Relaxed structures: Fm-3m Pd(111) on Pnma GeS(100)

10 cells of Pd(111) on 4 of GeS(100), with [2-31] along [010]; the film is strained by +1.2% and −4.6% in the plane and +1.9% along its normal. The learned potential PET-MAD placed the film on the substrate, for up to three pairs of terminations. DFT then relaxed up to 6 Å on each side of the interface, with the rest of the substrate held and the rest of the film rigid, and the same atoms of each slab alone.

The strained slab of Fm-3m Pd(111) alone (Pd60), relaxed in r2SCAN+rVV10:
60
Lattice="-7.2042 0 0 -3.6021 -8.8186 0 0 0 25.6" pbc="T T F"
Pd -6.716 -8.332 7.119
Pd -9.237 -7.449 7.118
Pd -4.555 -6.569 7.118
Pd -7.075 -5.686 7.119
Pd -2.393 -4.804 7.119
Pd -4.913 -3.922 7.114
Pd -7.435 -3.041 7.119
Pd -2.753 -2.159 7.118
Pd -5.274 -1.277 7.118
Pd -0.592 -0.395 7.119
Pd -8.204 -8.72 9.41
Pd -3.521 -7.837 9.411
Pd -6.042 -6.955 9.41
Pd -8.564 -6.074 9.41
Pd -3.882 -5.192 9.409
Pd -6.403 -4.309 9.411
Pd -1.721 -3.429 9.41
Pd -4.242 -2.547 9.409
Pd -6.764 -1.665 9.41
Pd -2.081 -0.783 9.41
Pd -5.012 -8.22 11.672
Pd -7.533 -7.337 11.672
Pd -2.851 -6.456 11.672
Pd -5.372 -5.573 11.672
Pd -7.894 -4.692 11.672
Pd -3.211 -3.81 11.672
Pd -5.732 -2.927 11.672
Pd -1.05 -2.047 11.672
Pd -3.571 -1.164 11.672
Pd -6.092 -0.283 11.672
Pd -6.509 -8.591 13.934
Pd -9.03 -7.709 13.934
Pd -4.348 -6.827 13.934
Pd -6.869 -5.946 13.934
Pd -2.186 -5.064 13.934
Pd -4.708 -4.182 13.934
Pd -7.229 -3.3 13.934
Pd -2.546 -2.418 13.934
Pd -5.068 -1.536 13.934
Pd -0.385 -0.654 13.934
Pd -3.315 -8.087 16.194
Pd -5.837 -7.205 16.194
Pd -8.358 -6.323 16.194
Pd -3.675 -5.441 16.194
Pd -6.197 -4.559 16.194
Pd -1.514 -3.677 16.194
Pd -4.035 -2.796 16.194
Pd -6.557 -1.914 16.194
Pd -1.874 -1.032 16.194
Pd -4.396 -0.15 16.194
Pd -4.795 -8.473 18.486
Pd -7.316 -7.591 18.486
Pd -9.838 -6.709 18.486
Pd -5.155 -5.827 18.486
Pd -7.677 -4.945 18.486
Pd -2.994 -4.063 18.486
Pd -5.515 -3.182 18.486
Pd -8.037 -2.3 18.486
Pd -3.354 -1.418 18.486
Pd -5.876 -0.536 18.486
